Relaxed structures: Im-3m Li(100) on I4/mcm Mo2B(001)

5 cells of Li(100) on 2 of Mo2B(001), with [012] along [1-10]; the film is strained by +0.7% and +0.7% in the plane and −1.0% along its normal. The learned potential PET-MAD placed the film on the substrate, for up to three pairs of terminations. DFT then relaxed up to 6 Å on each side of the interface, with the rest of the substrate held and the rest of the film rigid, and the same atoms of each slab alone.

The interface (B20Li35Mo40), relaxed in r2SCAN+rVV10:
95
Lattice="5.5335 5.5335 0 -5.5335 5.5335 0 0 0 34.56" pbc="T T F"
Mo 0.818 1.728 6.681
Mo -0.823 3.8 6.687
Mo -3.805 4.716 6.684
Mo 1.728 4.716 6.684
Mo -1.728 6.358 6.684
Mo 3.805 6.358 6.684
Mo 0.818 7.261 6.681
Mo -0.823 9.334 6.687
B 2.761 2.766 7.365
B 2.761 8.299 7.365
B -0.001 5.533 7.996
B 5.532 5.533 7.996
Mo -0.999 1.86 8.958
Mo 0.994 3.673 8.958
Mo -1.862 4.54 8.959
Mo 3.671 4.54 8.959
Mo -3.675 6.531 8.957
Mo 1.859 6.531 8.957
Mo -0.999 7.393 8.958
Mo 0.994 9.207 8.958
B -0.001 5.533 10.02
B 5.533 5.533 10.02
B -2.766 2.767 10.245
B -2.766 8.3 10.245
Mo 0.94 1.827 11.339
Mo -0.94 3.706 11.339
Mo -3.706 4.594 11.339
Mo 1.827 4.594 11.339
Mo -1.827 6.473 11.339
Mo 3.706 6.473 11.339
Mo 0.94 7.361 11.339
Mo -0.94 9.24 11.339
B -2.765 2.766 12.446
B 2.768 2.767 12.447
B 0 -0.001 12.548
B 0.001 5.533 12.544
Mo -0.94 1.833 13.717
Mo 0.953 3.706 13.721
Mo -1.827 4.587 13.718
Mo 3.703 4.587 13.718
Mo -3.7 6.482 13.719
Mo 1.833 6.48 13.719
Mo -0.948 7.364 13.721
Mo 0.947 9.235 13.716
B -0.001 0 14.944
B -2.761 2.771 14.98
B 0.002 5.536 14.952
B -2.76 8.303 14.988
Mo 0.917 1.854 16.062
Mo -0.914 3.684 16.072
Mo -3.682 4.624 16.054
Mo 1.851 4.605 16.083
Mo 3.684 6.445 16.053
Mo -1.854 6.45 16.078
Mo 0.94 7.372 16.075
Mo -0.891 9.198 16.056
B 0.003 5.528 16.944
B 0 0.001 16.97
B -2.759 2.772 16.967
B -2.755 8.299 17.008
Li 3.674 4.684 18.203
Li -0.917 1.893 18.326
Li -0.742 7.258 18.331
Li -1.885 4.592 18.412
Li -3.745 6.421 18.385
Li 0.944 9.242 18.372
Li 0.858 3.807 18.489
Li 1.897 6.549 18.513
Li -2.38 8.345 19.833
Li 4.98 5.483 20.269
Li -2.012 2.599 21.049
Li -1.028 5.775 21.096
Li 2.139 5.059 21.212
Li 0.371 8.626 21.162
Li 1.286 1.565 21.423
Li 0.136 3.653 23.117
Li -3.184 4.759 23.117
Li 4.563 5.866 23.117
Li 1.242 6.973 23.117
Li -2.078 8.079 23.117
Li 1.243 1.441 24.785
Li -2.077 2.548 24.785
Li 2.349 4.761 24.785
Li -0.971 5.868 24.785
Li 0.136 9.188 24.785
Li 0.139 3.659 26.436
Li -3.182 4.765 26.436
Li 4.565 5.872 26.436
Li 1.245 6.979 26.436
Li -2.075 8.085 26.436
Li 1.246 1.444 28.266
Li -2.075 2.551 28.266
Li 2.352 4.764 28.266
Li -0.968 5.871 28.266
Li 0.139 9.191 28.266

The strained slab of Im-3m Li(100) alone (Li35), relaxed in r2SCAN+rVV10:
35
Lattice="5.5335 5.5335 0 -5.5335 5.5335 0 0 0 24" pbc="T T F"
Li 1.37 1.427 6.75
Li -1.95 2.534 6.75
Li 2.477 4.747 6.75
Li -0.843 5.854 6.75
Li 0.264 9.174 6.75
Li 0.263 3.639 8.624
Li -3.057 4.746 8.624
Li 4.69 5.853 8.624
Li 1.37 6.959 8.624
Li -1.95 8.066 8.624
Li 1.369 1.425 10.341
Li -1.951 2.531 10.341
Li 2.476 4.745 10.341
Li -0.844 5.851 10.341
Li 0.263 9.171 10.341
Li 0.262 3.637 12.001
Li -3.058 4.743 12.001
Li 4.689 5.85 12.001
Li 1.369 6.957 12.001
Li -1.952 8.063 12.001
Li 1.369 1.425 13.669
Li -1.951 2.531 13.669
Li 2.475 4.745 13.669
Li -0.845 5.852 13.669
Li 0.262 9.172 13.669
Li 0.265 3.642 15.32
Li -3.055 4.749 15.32
Li 4.691 5.856 15.32
Li 1.371 6.963 15.32
Li -1.949 8.069 15.32
Li 1.372 1.428 17.15
Li -1.948 2.535 17.15
Li 2.478 4.748 17.15
Li -0.842 5.855 17.15
Li 0.265 9.175 17.15

The interface (B20Li35Mo40), relaxed in r2SCAN+rVV10:
95
Lattice="5.5335 5.5335 0 -5.5335 5.5335 0 0 0 35.84" pbc="T T F"
B -2.768 8.297 7.044
B 2.766 8.297 7.044
Mo -0.947 1.792 7.758
Mo 0.943 3.737 7.756
Mo -1.795 4.586 7.756
Mo 3.739 4.586 7.756
Mo -3.74 6.477 7.756
Mo 1.793 6.477 7.756
Mo -0.947 7.325 7.758
Mo 0.943 9.271 7.756
B -2.766 2.766 8.827
B -2.766 8.3 8.827
B -0.001 0 8.946
B -0.001 5.533 8.946
Mo 0.96 1.835 10.07
Mo -0.961 3.7 10.069
Mo -3.701 4.572 10.069
Mo 1.832 4.572 10.069
Mo -1.835 6.492 10.069
Mo 3.699 6.492 10.069
Mo 0.96 7.369 10.07
Mo -0.961 9.234 10.069
B 0.001 0 11.216
B 0.001 5.533 11.216
B -2.766 2.766 11.331
B -2.766 8.3 11.331
Mo -0.94 1.827 12.459
Mo 0.94 3.706 12.459
Mo -1.827 4.594 12.459
Mo 3.706 4.594 12.459
Mo -3.706 6.473 12.459
Mo 1.827 6.473 12.459
Mo -0.94 7.361 12.459
Mo 0.94 9.24 12.459
B -2.767 2.767 13.526
B 2.767 2.767 13.525
B 0 5.534 13.748
B 0 0 13.75
Mo 0.955 1.859 14.843
Mo -0.962 3.676 14.833
Mo -3.675 4.58 14.843
Mo 1.857 4.57 14.834
Mo -1.857 6.497 14.834
Mo 3.675 6.488 14.843
Mo 0.963 7.391 14.834
Mo -0.954 9.208 14.842
B 0 0 15.9
B 0 5.533 15.877
B -2.766 2.767 16.163
B 2.767 2.766 16.165
Mo -0.879 1.8 17.184
Mo 0.911 3.757 17.183
Mo -1.78 4.624 17.181
Mo 3.738 4.654 17.186
Mo -3.737 6.412 17.186
Mo 1.78 6.443 17.181
Mo -0.91 7.309 17.182
Mo 0.879 9.268 17.183
B -2.766 2.767 18.005
B 2.767 2.766 18.006
Li 0.001 5.533 19.235
Li 0.994 2.219 19.404
Li -3.317 4.539 19.401
Li 3.316 6.528 19.402
Li -0.992 8.846 19.403
Li 0 0.001 19.637
Li -1.19 3.305 19.815
Li 2.233 4.345 19.817
Li -2.231 6.723 19.817
Li 1.191 7.765 19.816
Li 0.005 5.548 22.028
Li 1.094 2.196 22.135
Li -3.347 4.459 22.133
Li 3.358 6.638 22.134
Li -1.084 8.901 22.133
Li 0.006 0.016 23.863
Li -1.101 3.336 23.863
Li 2.219 4.443 23.863
Li -2.208 6.656 23.863
Li 1.112 7.763 23.863
Li 1.114 2.229 25.53
Li -3.313 4.443 25.53
Li 0.007 5.55 25.53
Li 3.328 6.656 25.53
Li -1.099 8.87 25.53
Li 0.012 0.019 27.182
Li -1.095 3.339 27.182
Li 2.225 4.446 27.182
Li -2.202 6.659 27.182
Li 1.118 7.766 27.182
Li 1.117 2.232 29.011
Li -3.309 4.446 29.011
Li 0.011 5.552 29.011
Li 3.331 6.659 29.011
Li -1.096 8.873 29.011

The interface (B20Li35Mo40), relaxed in r2SCAN+rVV10:
95
Lattice="5.5335 5.5335 0 -5.5335 5.5335 0 0 0 35.84" pbc="T T F"
B 0 -0.001 6.91
B 0 5.533 6.91
B -2.766 8.298 6.908
B 2.768 8.298 6.908
Mo -0.945 1.823 7.589
Mo 0.943 3.709 7.589
Mo -1.822 4.589 7.587
Mo 3.711 4.589 7.587
Mo -3.71 6.477 7.588
Mo 1.824 6.477 7.588
Mo -0.945 7.356 7.589
Mo 0.943 9.243 7.589
B 0 -0.001 8.754
B -2.765 2.766 8.755
B 0 5.533 8.754
B -2.765 8.3 8.755
Mo 0.946 1.821 9.928
Mo -0.947 3.715 9.928
Mo -3.715 4.586 9.928
Mo 1.819 4.586 9.928
Mo -1.82 6.479 9.928
Mo 3.714 6.479 9.928
Mo 0.946 7.354 9.928
Mo -0.947 9.248 9.928
B 0.001 0 11.125
B -2.766 2.766 11.121
B 0.001 5.534 11.125
B -2.766 8.299 11.121
Mo -0.96 1.861 12.3
Mo 0.956 3.672 12.297
Mo -1.863 4.573 12.299
Mo 3.667 4.576 12.301
Mo -3.671 6.488 12.296
Mo 1.863 6.494 12.302
Mo -0.962 7.397 12.304
Mo 0.952 9.201 12.295
B -0.003 5.53 13.317
B 5.529 5.531 13.321
B 2.76 2.768 13.654
B 2.755 8.303 13.654
Mo 0.882 1.777 14.666
Mo -0.911 3.767 14.685
Mo -3.776 4.639 14.68
Mo 1.759 4.633 14.69
Mo -1.783 6.422 14.68
Mo 3.739 6.426 14.668
Mo 0.873 7.305 14.682
Mo -0.909 9.29 14.677
B 2.752 2.758 15.613
B 2.743 8.301 15.604
B -0.014 5.541 16.21
B 5.494 5.516 16.166
Mo -0.99 1.982 16.934
Mo -3.634 6.501 16.919
Mo 1.051 3.602 17.024
Mo -1.934 4.464 17.006
Mo 3.543 4.534 17.016
Mo 1.956 6.548 16.966
Mo -1.019 7.543 16.968
Mo 1.003 9.135 17.007
Li -0.043 5.737 18.75
Li 5.333 5.697 18.901
Li -2.758 7.86 19.231
Li -3.097 4.95 19.361
Li -0.252 3.113 19.524
Li 2.736 7.747 19.453
Li 2.383 4.914 19.738
Li -0.082 8.598 19.73
Li -1.28 5.951 21.14
Li 1.219 1.242 21.262
Li 4.223 5.895 22.128
Li 1.207 6.859 22.236
Li -3.422 4.265 22.258
Li -2.147 8.413 22.327
Li 0.033 3.674 22.398
Li 1.1 1.414 24.177
Li -2.22 2.521 24.177
Li 2.206 4.734 24.177
Li -1.114 5.841 24.177
Li -0.007 9.161 24.177
Li -0.007 3.629 25.845
Li -3.327 4.736 25.845
Li 4.42 5.842 25.845
Li 1.1 6.949 25.845
Li -2.22 8.056 25.845
Li 1.102 1.42 27.496
Li -2.218 2.526 27.496
Li 2.209 4.74 27.496
Li -1.111 5.846 27.496
Li -0.004 9.167 27.496
Li -0.004 3.632 29.325
Li -3.324 4.739 29.325
Li 4.423 5.846 29.325
Li 1.103 6.952 29.325
Li -2.217 8.059 29.325
